Relaxed surfaces of Co2AlSc (Fm-3m)

Miller indices refer to the conventional cell with roughly a = 5.9 Å. A slab's termination, or an adsorbate's site, needn't be the most stable one. Unless it was free, the lattice is the bulk crystal's, which may come from another functional.

A (110) slab (6 Al, 12 Co and 6 Sc atoms), relaxed in r2SCAN:
24
Lattice="4.2182 0 0 0 5.9108 0 0 0 25.4455" pbc="T T F"
Sc 2.109 0 7.312
Co 0 1.62 7.451
Al 2.109 2.956 7.512
Co 0 4.29 7.45
Al 0 0 9.479
Co 2.109 1.432 9.499
Co 2.109 4.479 9.499
Sc 0 2.956 9.588
Sc 2.109 0 11.659
Co 0 1.474 11.666
Al 2.109 2.955 11.668
Co 0 4.437 11.666
Al 0 0 13.777
Co 2.109 1.481 13.78
Sc 0 2.955 13.786
Co 2.109 4.43 13.78
Sc 2.109 0 15.858
Co 0 1.524 15.947
Co 0 4.387 15.947
Al 2.109 2.955 15.966
Al 0 0 17.933
Co 2.109 1.335 17.995
Co 2.109 4.576 17.995
Sc 0 2.956 18.133

A (311) slab (12 Al, 24 Co and 12 Sc atoms, net moment 4 μB), relaxed in r2SCAN:
48
Lattice="7.2616 0 0 -2.361 8.0592 0 0 0 25.6828" pbc="T T F"
Sc 6.115 1.866 7.468
Co 4.862 5.843 7.95
Co 3.663 1.114 7.99
Al 1.236 0.336 8.401
Al -0.18 4.422 8.543
Co 4.877 3.683 8.838
Co 3.804 7.731 8.781
Sc 2.375 3.047 9.096
Sc 1.341 6.881 9.096
Co -0.012 2.228 9.659
Co -1.162 6.269 9.75
Al 4.818 1.478 10.128
Al 3.664 5.512 10.193
Co 2.422 0.747 10.526
Co 1.191 4.793 10.57
Sc 7.217 0.054 11.076
Sc 6.034 4.026 11.124
Co 3.578 3.318 11.431
Co 2.42 7.339 11.432
Al 1.214 2.594 11.909
Al 0.033 6.638 11.947
Co 6.005 1.855 12.384
Co 4.84 5.896 12.388
Sc 3.583 1.134 12.834
Sc 2.409 5.158 12.849
Co 1.151 0.396 13.294
Co -0.013 4.437 13.299
Al 3.597 7.713 13.736
Al 4.778 3.697 13.774
Co 2.414 2.974 14.252
Co 1.211 7.012 14.251
Sc -0.043 2.266 14.558
Sc -1.226 6.238 14.607
Co 4.8 1.499 15.113
Co 3.569 5.544 15.157
Al 2.327 0.78 15.49
Al 1.174 4.813 15.555
Co 7.154 0.023 15.933
Co 6.004 4.064 16.024
Sc 3.617 3.245 16.587
Sc 2.29 7.47 16.587
Co 1.115 2.609 16.845
Co -0.173 6.62 16.902
Al 6.171 1.87 17.14
Al 4.756 5.955 17.282
Co 1.129 0.449 17.733
Co 2.329 5.178 17.693
Sc -0.123 4.426 18.215

A (331) slab (16 Al, 32 Co and 16 Sc atoms, net moment 2.5 μB), relaxed in r2SCAN:
64
Lattice="4.2182 0 0 0 18.2273 0 0 0 25.8432" pbc="T T F"
Sc 2.109 16.692 7.481
Co 0 0.069 7.874
Co 2.109 9.159 7.95
Al 2.109 1.367 8.172
Al 0 10.553 8.202
Co 0 2.695 8.425
Co 2.109 11.849 8.477
Sc 0 13.485 8.625
Sc 2.109 4.304 8.656
Co 0 5.882 9.138
Co 2.109 14.891 9.221
Al 0 16.314 9.535
Al 2.109 7.176 9.555
Co 0 8.556 9.636
Co 2.109 17.669 9.79
Sc 0 0.926 10.236
Sc 2.109 10.061 10.271
Co 2.109 2.41 10.468
Co 0 11.553 10.49
Al 0 3.822 10.762
Al 2.109 12.916 10.825
Co 2.109 5.213 11.113
Co 0 14.329 11.126
Sc 0 6.673 11.538
Sc 2.109 15.783 11.57
Co 2.109 8.103 11.916
Co 0 17.225 11.904
Al 0 9.56 12.248
Al 2.109 0.443 12.253
Co 0 1.89 12.59
Co 2.109 10.995 12.62
Sc 2.109 3.308 12.905
Sc 0 12.426 12.938
Co 0 4.738 13.223
Co 2.109 13.844 13.254
Al 2.109 6.174 13.595
Al 0 15.291 13.59
Co 0 7.631 13.928
Co 2.109 16.735 13.939
Sc 2.109 9.061 14.305
Sc 0 18.178 14.273
Co 2.109 1.404 14.717
Co 0 10.52 14.73
Al 0 2.817 15.018
Al 2.109 11.911 15.081
Co 2.109 4.181 15.353
Co 0 13.323 15.376
Sc 0 5.672 15.572
Sc 2.109 14.808 15.608
Co 0 16.292 16.053
Co 2.109 7.177 16.208
Al 0 8.557 16.288
Al 2.109 17.647 16.309
Co 0 0.842 16.622
Co 2.109 9.852 16.705
Sc 2.109 2.248 17.218
Sc 0 11.43 17.187
Co 0 3.884 17.367
Co 2.109 13.038 17.419
Al 2.109 5.181 17.642
Al 0 14.366 17.671
Co 0 6.575 17.893
Co 2.109 15.664 17.969
Sc 0 17.268 18.363

A (111) slab (6 Al, 12 Co and 6 Sc atoms), relaxed in r2SCAN with the first 8 atoms held:
24
Lattice="4.2182 0 0 0 7.2616 0 0 0 24.3422" pbc="T T F"
Sc 2.109 3.586 10.884
Sc 0 7.217 10.884
Co 2.109 1.158 11.742
Co 0 4.789 11.742
Al 0 2.361 12.6
Al 2.109 5.992 12.6
Co 2.109 3.564 13.459
Co 0 7.195 13.459
Sc 0 2.447 7.383
Sc 2.109 6.077 7.383
Co 0 0.008 8.38
Co 2.109 3.639 8.38
Al 2.109 1.206 9.158
Al 0 4.837 9.158
Co 0 2.402 9.916
Co 2.109 6.033 9.916
Sc 2.109 1.129 14.293
Sc 0 4.759 14.293
Co 0 2.301 15.405
Co 2.109 5.932 15.405
Al 2.109 3.543 16.016
Al 0 7.174 16.016
Co 2.109 1.115 16.77
Co 0 4.746 16.77
